Relaxed structures: P2/c Lu2WO6(100) on R-3c InF3(01-12)

1 cell of Lu2WO6(100) on 2 of InF3(01-12), with [010] along [2-1-10]; the film is strained by +3.5% and −2.4% in the plane and −0.2% along its normal. The learned potential PET-MAD placed the film on the substrate, for up to three pairs of terminations. DFT then relaxed up to 6 Å on each side of the interface, with the rest of the substrate held and the rest of the film rigid, and the same atoms of each slab alone.

The interface (60 F, 20 In, 24 Lu, 72 O and 12 W atoms), relaxed in r2SCAN+rVV10:
188
Lattice="5.0827 0 0 0 11.4923 0 0 0 53.76" pbc="T T F"
F 1.65 5.462 6.508
F 1.65 11.208 6.508
F 3.549 3.515 7.679
F 3.549 9.261 7.679
F 4.266 0.676 7.768
F 4.266 6.422 7.768
In 2.543 5.303 8.232
In 2.543 11.05 8.232
In 5.052 2.406 8.479
In 5.052 8.152 8.479
F 1.706 1.412 8.887
F 1.706 7.158 8.887
F 0.923 4.131 8.958
F 0.923 9.877 8.958
F 3.249 5.039 10.199
F 3.249 10.785 10.199
F 4.193 2.148 10.323
F 4.193 7.894 10.323
F 0.872 0.093 11.557
F 1.653 2.967 11.562
F 0.872 5.84 11.557
F 1.653 8.713 11.562
In 0 1.875 12.162
In 2.541 4.748 12.162
In 0 7.622 12.162
In 2.541 10.495 12.162
F 3.409 0.795 12.762
F 4.215 3.668 12.762
F 3.409 6.541 12.762
F 4.215 9.414 12.762
F 0.805 1.563 14.055
F 1.736 4.436 14.055
F 0.805 7.309 14.055
F 1.736 10.182 14.055
F 3.409 2.33 15.347
F 4.215 5.204 15.347
F 3.409 8.077 15.347
F 4.215 10.95 15.347
In 0 1.25 15.947
In 2.541 4.123 15.947
In 0 6.996 15.947
In 2.541 9.87 15.947
F 1.673 0.17 16.547
F 0.868 3.043 16.547
F 1.673 5.916 16.547
F 0.868 8.789 16.547
F 4.277 0.938 17.839
F 3.347 3.811 17.839
F 4.277 6.684 17.839
F 3.347 9.557 17.839
F 1.673 1.705 19.132
F 0.868 4.579 19.132
F 1.673 7.452 19.132
F 0.868 10.325 19.132
In 0.003 0.622 19.72
In 2.543 3.499 19.681
In 2.549 9.242 19.737
In 0.008 6.365 19.766
F 4.176 2.403 20.346
F 3.39 5.28 20.291
F 4.243 8.171 20.285
F 3.407 11.062 20.284
F 1.649 3.274 21.541
F 0.815 0.448 21.631
F 0.582 5.974 21.745
F 1.847 9.026 21.651
F 4.29 9.731 22.706
F 3.239 6.854 22.769
F 3.405 1.1 22.852
F 4.116 4.017 23.186
In 2.461 2.845 23.339
In 0.012 11.45 23.473
In 2.701 8.717 23.584
In 4.863 6.047 23.701
F 0.917 7.733 23.833
F 0.655 1.991 23.946
F 1.849 10.563 23.989
F 1.305 4.48 24.234
F 3.913 8.11 25.122
F 3.134 2.421 25.32
O 3.93 5.31 25.44
O 4.531 11.131 25.393
Lu 5.048 3.368 25.718
O 1.794 6.823 26.134
O 0.765 1.546 26.523
O 1.51 4.168 26.94
W 2.776 5.588 26.958
O 1.52 9.978 26.969
W 0.149 11.232 27.065
O 3.912 3.806 27.528
Lu 0.516 8.023 27.532
Lu 2.432 2.149 27.729
O 4.262 9.666 27.679
O 4.144 6.418 27.919
O 3.839 0.591 28.056
O 1.699 6.096 28.585
O 1.281 0.365 28.666
Lu 2.742 10.303 29.044
Lu 0.13 4.605 29.078
O 1.254 8.682 29.426
O 1.56 3.001 29.464
O 4.107 2.805 30.1
O 3.785 8.543 30.132
Lu 0.405 1.136 30.451
Lu 2.404 6.91 30.466
O 3.799 5.231 30.577
O 4.125 10.962 30.607
W 2.685 3.484 31.069
O 1.328 4.877 31.121
W 0.144 9.231 31.063
O 1.514 10.587 31.119
O 2.141 1.821 31.667
O 0.69 7.568 31.667
O 4.631 1.355 32.503
O 3.281 7.095 32.502
Lu 4.869 5.503 32.628
Lu 3.048 11.251 32.626
O 3.283 3.907 32.748
O 4.63 9.649 32.748
O 0.692 3.435 33.584
O 2.14 9.181 33.584
O 1.538 0.472 34.122
O 1.292 6.216 34.124
W 0.141 1.786 34.198
W 2.691 7.532 34.197
O 4.148 0.076 34.681
O 3.764 5.825 34.684
Lu 2.401 4.123 34.791
Lu 0.43 9.867 34.791
O 3.781 2.482 35.166
O 4.133 8.227 35.166
O 1.237 2.306 35.82
O 1.593 8.053 35.817
Lu 2.739 0.75 36.219
Lu 0.092 6.496 36.219
O 1.594 4.94 36.62
O 1.235 10.685 36.62
O 4.133 4.763 37.276
O 3.778 10.508 37.275
Lu 0.432 3.124 37.649
Lu 2.399 8.869 37.646
O 4.152 1.421 37.752
O 3.761 7.165 37.751
W 2.69 5.46 38.239
W 0.14 11.205 38.24
O 1.544 1.024 38.317
O 1.288 6.775 38.315
O 2.141 3.809 38.855
O 0.69 9.556 38.854
O 4.631 3.343 39.69
O 3.281 9.082 39.69
Lu 3.048 1.747 39.813
Lu 4.869 7.491 39.815
O 4.63 0.144 39.936
O 3.283 5.895 39.935
O 0.692 5.423 40.772
O 2.14 11.169 40.771
O 1.538 2.46 41.309
O 1.292 8.204 41.311
W 0.141 3.773 41.386
W 2.691 9.52 41.384
O 4.13 2.029 41.913
O 3.78 7.818 41.879
Lu 0.441 0.347 42.006
Lu 2.403 6.15 42.004
O 3.812 4.479 42.347
O 4.083 10.251 42.373
O 1.268 4.252 42.994
O 1.552 10.064 43.022
Lu 2.708 2.678 43.399
Lu 0.052 8.465 43.495
O 1.525 6.909 43.779
O 1.13 1.175 43.93
O 4.04 6.711 44.59
Lu 0.458 5.243 44.668
O 3.715 0.949 44.821
O 3.988 3.658 44.939
O 3.663 9.191 44.92
Lu 2.217 10.753 44.908
O 1.36 3.096 45.627
W 2.708 7.629 45.622
O 1.28 8.823 45.558
W 0.058 1.685 45.716
O 1.931 5.781 46.153
O 0.943 0.344 46.428
Lu 2.908 3.963 46.626
O 4.306 2.338 47.197
O 3.338 7.682 47.21

The strained slab of P2/c Lu2WO6(100) alone (24 Lu, 72 O and 12 W atoms), relaxed in r2SCAN+rVV10:
108
Lattice="5.0827 0 0 0 11.4923 0 0 0 35.84" pbc="T T F"
O 3.581 4.936 7.018
O 4.662 11.078 6.96
Lu 4.999 3.362 7.586
O 1.896 6.984 7.777
O 0.9 1.554 8.055
W 2.763 5.627 8.493
O 1.45 4.205 8.578
O 1.572 9.964 8.647
W 0.157 11.179 8.567
O 3.913 3.658 9.258
Lu 0.615 8.047 9.289
O 4.282 9.617 9.279
O 4.222 6.353 9.364
Lu 2.37 2.084 9.527
O 3.862 0.599 9.555
O 1.712 6.128 10.243
O 1.315 0.404 10.382
Lu 2.785 10.331 10.651
Lu 0.124 4.64 10.763
O 1.515 3.043 11.184
O 1.312 8.725 11.15
O 4.078 2.813 11.8
O 3.836 8.539 11.764
Lu 0.411 1.136 12.145
O 3.8 5.268 12.248
Lu 2.394 6.938 12.155
O 4.109 10.981 12.275
W 2.672 3.511 12.766
O 1.324 4.924 12.811
W 0.145 9.265 12.755
O 1.499 10.622 12.834
O 2.131 1.853 13.359
O 0.68 7.6 13.358
O 4.621 1.387 14.194
O 3.271 7.126 14.194
Lu 4.859 5.534 14.319
Lu 3.038 11.283 14.318
O 3.273 3.938 14.439
O 4.62 9.68 14.44
O 0.682 3.467 15.276
O 2.131 9.213 15.275
O 1.528 0.503 15.813
O 1.282 6.248 15.815
W 0.131 1.817 15.89
W 2.681 7.564 15.888
O 4.138 0.108 16.372
O 3.755 5.856 16.375
Lu 2.391 4.155 16.482
Lu 0.42 9.899 16.482
O 3.771 2.514 16.857
O 4.123 8.258 16.858
O 1.227 2.338 17.511
O 1.583 8.085 17.508
Lu 2.729 0.781 17.911
Lu 0.082 6.528 17.91
O 1.584 4.971 18.311
O 1.225 10.717 18.311
O 4.123 4.795 18.967
O 3.768 10.539 18.966
Lu 0.422 3.156 19.34
Lu 2.389 8.9 19.337
O 4.142 1.453 19.443
O 3.751 7.197 19.442
W 2.68 5.492 19.931
W 0.13 11.237 19.931
O 1.534 1.055 20.008
O 1.278 6.806 20.006
O 2.131 3.841 20.546
O 0.68 9.588 20.546
O 4.621 3.375 21.381
O 3.271 9.114 21.381
Lu 3.038 1.779 21.505
Lu 4.859 7.522 21.506
O 4.62 0.176 21.627
O 3.273 5.926 21.626
O 0.682 5.455 22.463
O 2.131 11.2 22.462
O 1.528 2.491 23
O 1.282 8.236 23.002
W 0.131 3.805 23.077
W 2.681 9.551 23.075
O 4.12 2.06 23.604
O 3.77 7.85 23.57
Lu 0.431 0.379 23.697
Lu 2.393 6.181 23.695
O 3.802 4.511 24.038
O 4.074 10.283 24.064
O 1.258 4.284 24.685
O 1.542 10.096 24.713
Lu 2.697 2.71 25.09
Lu 0.042 8.497 25.186
O 1.515 6.941 25.47
O 1.12 1.206 25.621
O 4.03 6.742 26.281
Lu 0.449 5.274 26.359
O 3.705 0.981 26.512
O 3.978 3.689 26.63
O 3.652 9.223 26.611
Lu 2.207 10.785 26.599
O 1.27 8.855 27.25
O 1.35 3.128 27.319
W 2.698 7.66 27.314
W 0.048 1.717 27.407
O 1.921 5.813 27.844
O 0.932 0.375 28.119
Lu 2.898 3.994 28.317
O 4.296 2.369 28.888
O 3.328 7.714 28.901

The interface (60 F, 20 In, 24 Lu, 72 O and 12 W atoms), relaxed in r2SCAN+rVV10:
188
Lattice="5.0827 0 0 0 11.4923 0 0 0 56" pbc="T T F"
F 1.65 5.462 7.438
F 1.65 11.208 7.438
F 3.549 3.515 8.609
F 3.549 9.261 8.609
F 4.266 0.676 8.698
F 4.266 6.422 8.698
In 2.543 5.303 9.162
In 2.543 11.05 9.162
In 5.052 2.406 9.409
In 5.052 8.152 9.409
F 1.706 1.412 9.817
F 1.706 7.158 9.817
F 0.923 4.131 9.888
F 0.923 9.877 9.888
F 3.249 5.039 11.129
F 3.249 10.785 11.129
F 4.193 2.148 11.253
F 4.193 7.894 11.253
F 0.872 0.093 12.487
F 1.653 2.967 12.492
F 0.872 5.84 12.487
F 1.653 8.713 12.492
In 0 1.875 13.092
In 2.541 4.748 13.092
In 0 7.622 13.092
In 2.541 10.495 13.092
F 3.409 0.795 13.692
F 4.215 3.668 13.692
F 3.409 6.541 13.692
F 4.215 9.414 13.692
F 0.805 1.563 14.985
F 1.736 4.436 14.985
F 0.805 7.309 14.985
F 1.736 10.182 14.985
F 3.409 2.33 16.277
F 4.215 5.204 16.277
F 3.409 8.077 16.277
F 4.215 10.95 16.277
In 0 1.25 16.877
In 2.541 4.123 16.877
In 0 6.996 16.877
In 2.541 9.87 16.877
F 1.673 0.17 17.477
F 0.868 3.043 17.477
F 1.673 5.916 17.477
F 0.868 8.789 17.477
F 4.277 0.938 18.769
F 3.347 3.811 18.769
F 4.277 6.684 18.769
F 3.347 9.557 18.769
F 1.673 1.705 20.061
F 0.868 4.579 20.061
F 1.673 7.452 20.061
F 0.868 10.325 20.061
In 2.542 3.499 20.639
In 2.569 9.253 20.584
In 0.015 0.63 20.693
In 0.018 6.342 20.738
F 4.233 2.45 21.233
F 3.35 5.324 21.198
F 3.408 11.054 21.186
F 4.114 8.077 21.399
F 1.724 9.187 22.413
F 0.7 0.415 22.642
F 1.867 3.312 22.589
F 0.603 5.764 22.658
F 4.164 9.892 23.785
F 3.471 1.285 23.868
F 0.697 7.769 24.097
In 2.658 8.546 24.1
F 3.386 6.641 24.201
In 2.608 3.037 24.475
F 4.359 4.143 24.514
In 5.07 0.149 24.613
F 1.839 10.542 24.849
In 0.203 5.966 24.863
F 0.924 1.981 25.004
F 1.837 4.77 25.363
F 2.017 8.289 26.037
O 4.333 8.575 26.3
F 3.203 2.539 26.442
O 4.439 11.316 26.518
Lu 2.698 10.167 26.813
O 0.429 6.405 27.04
O 1.821 0.615 27.43
W 4.85 8.007 27.89
O 0.944 3.487 27.972
O 1.111 9.386 28.136
W 2.294 2.263 28.203
Lu 1.871 5.523 28.524
O 3.366 7.161 28.646
O 3.768 9.658 28.638
Lu 0.068 11.375 28.569
O 3.285 3.869 28.652
O 3.751 1.449 29.118
O 0.833 7.276 29.517
O 1.237 1.686 29.687
Lu 4.778 3.229 30.078
Lu 2.3 8.902 30.055
O 1.216 4.784 30.43
O 0.876 10.547 30.485
O 3.755 4.975 31.122
O 3.385 10.671 31.156
Lu 2.042 0.843 31.507
Lu 0.077 6.603 31.459
O 3.755 8.245 31.546
O 3.405 2.547 31.611
W 4.851 10.014 32.048
O 0.937 2.914 32.131
W 2.315 4.271 32.067
O 1.131 8.605 32.094
O 0.322 0.187 32.669
O 1.773 5.932 32.669
O 2.915 0.653 33.505
O 4.265 6.406 33.504
Lu 4.498 2.249 33.628
Lu 2.678 7.998 33.63
O 2.916 3.852 33.751
O 4.263 9.594 33.75
O 0.323 4.319 34.586
O 1.771 10.065 34.587
O 0.925 1.536 35.124
O 1.171 7.284 35.126
W 2.322 0.223 35.2
W 4.855 5.968 35.199
O 3.398 1.932 35.683
O 3.782 7.676 35.686
Lu 2.033 3.634 35.793
Lu 0.063 9.377 35.793
O 3.413 5.274 36.169
O 3.765 11.018 36.168
O 0.87 5.447 36.819
O 1.226 11.194 36.822
Lu 4.807 1.258 37.221
Lu 2.371 7.004 37.221
O 1.229 2.815 37.622
O 0.87 8.561 37.622
O 3.768 2.993 38.277
O 3.413 8.737 38.278
Lu 0.064 4.632 38.648
Lu 2.031 10.376 38.651
O 3.394 0.587 38.754
O 3.785 6.335 38.752
W 2.324 2.295 39.242
W 4.856 8.04 39.242
O 0.919 0.985 39.319
O 1.175 6.726 39.317
O 1.773 3.945 39.856
O 0.322 9.691 39.857
O 4.265 4.418 40.692
O 2.915 10.157 40.692
Lu 4.498 0.261 40.816
Lu 2.678 6.01 40.817
O 2.916 1.864 40.938
O 4.263 7.606 40.937
O 0.323 2.332 41.773
O 1.771 8.078 41.774
O 1.171 5.296 42.313
O 0.925 11.041 42.311
W 4.855 3.981 42.386
W 2.322 9.727 42.388
O 3.788 5.676 42.868
O 3.405 11.47 42.908
Lu 2.015 1.626 43.027
Lu 0.046 7.431 42.958
O 3.781 9.054 43.292
O 3.46 3.253 43.419
O 0.868 3.489 44.026
O 1.244 9.218 44.019
Lu 2.429 4.98 44.438
Lu 4.838 10.793 44.425
O 0.932 6.602 44.786
O 1.159 0.902 44.862
O 3.502 6.825 45.302
O 3.633 1.142 45.719
Lu 0.108 2.664 45.864
O 3.52 9.973 45.92
Lu 2.073 8.385 46.001
O 3.821 4.44 46.092
W 4.95 5.977 46.184
O 1.156 4.684 46.437
O 1.011 10.398 46.606
W 2.294 0.3 46.708
O 0.18 7.318 47.333
O 1.343 1.655 47.366
Lu 4.327 9.48 47.829
O 2.699 8.376 47.947
O 3.215 11.357 48.178

The strained slab of P2/c Lu2WO6(100) alone (24 Lu, 72 O and 12 W atoms), relaxed in r2SCAN+rVV10:
108
Lattice="5.0827 0 0 0 11.4923 0 0 0 35.84" pbc="T T F"
O 4.217 8.462 7.035
O 4.627 11.426 7.301
Lu 3.066 10.264 7.391
O 0.975 6.636 7.843
O 2.078 0.934 7.887
W 0.029 7.995 8.517
O 1.319 9.412 8.602
O 1.136 3.597 8.74
W 2.423 2.306 8.999
O 3.538 3.865 9.15
Lu 0.23 11.4 9.204
Lu 2.186 5.632 9.343
O 3.911 9.787 9.289
O 3.725 7.156 9.458
O 3.885 1.471 9.877
O 1.127 7.404 10.308
O 1.366 1.7 10.4
Lu 4.942 3.319 10.74
Lu 2.554 8.98 10.737
O 1.383 4.831 11.152
O 1.09 10.572 11.157
O 3.902 5.053 11.733
O 3.604 10.733 11.869
Lu 0.281 6.68 12.141
Lu 2.27 0.879 12.21
O 3.598 2.625 12.298
O 3.969 8.32 12.252
W 5.08 10.067 12.747
O 1.137 2.983 12.833
W 2.51 4.329 12.772
O 1.348 8.67 12.829
O 0.541 0.248 13.367
O 1.992 5.994 13.367
O 3.134 0.715 14.203
O 4.484 6.468 14.202
Lu 4.717 2.311 14.326
Lu 2.897 8.059 14.328
O 3.135 3.913 14.448
O 4.482 9.655 14.448
O 0.542 4.381 15.284
O 1.99 10.127 15.284
O 1.144 1.598 15.822
O 1.391 7.346 15.824
W 2.542 0.284 15.898
W 5.074 6.03 15.897
O 3.617 1.994 16.381
O 4.001 7.737 16.384
Lu 2.252 3.695 16.491
Lu 0.282 9.438 16.49
O 3.632 5.335 16.866
O 3.985 11.079 16.865
O 1.089 5.509 17.517
O 1.445 11.255 17.52
Lu 5.026 1.32 17.919
Lu 2.59 7.066 17.919
O 1.448 2.877 18.319
O 1.089 8.622 18.32
O 3.987 3.054 18.974
O 3.632 8.799 18.976
Lu 0.283 4.693 19.346
Lu 2.25 10.438 19.349
O 3.614 0.648 19.451
O 4.004 6.397 19.45
W 2.543 2.357 19.939
W 5.075 8.101 19.939
O 1.138 1.046 20.017
O 1.395 6.787 20.015
O 1.992 4.006 20.554
O 0.541 9.753 20.554
O 4.484 4.48 21.389
O 3.134 10.219 21.39
Lu 4.717 0.323 21.513
Lu 2.897 6.071 21.515
O 3.135 1.926 21.635
O 4.482 7.667 21.635
O 0.542 2.393 22.471
O 1.99 8.139 22.471
O 1.391 5.358 23.011
O 1.144 11.102 23.009
W 5.074 4.042 23.084
W 2.542 9.789 23.085
O 3.624 0.04 23.606
O 4.007 5.738 23.566
Lu 2.234 1.688 23.725
Lu 0.265 7.493 23.656
O 4 9.115 23.989
O 3.679 3.315 24.117
O 1.087 3.551 24.724
O 1.463 9.279 24.716
Lu 2.648 5.041 25.136
Lu 5.058 10.854 25.123
O 1.151 6.664 25.484
O 1.378 0.963 25.559
O 3.721 6.886 26
O 3.852 1.204 26.417
Lu 0.328 2.726 26.562
O 3.739 10.035 26.618
Lu 2.292 8.447 26.698
O 4.04 4.502 26.79
W 0.086 6.039 26.881
O 1.375 4.745 27.135
O 1.23 10.459 27.304
W 2.514 0.361 27.406
O 0.4 7.379 28.031
O 1.562 1.717 28.064
Lu 4.546 9.541 28.527
O 2.918 8.437 28.645
O 3.434 11.418 28.876
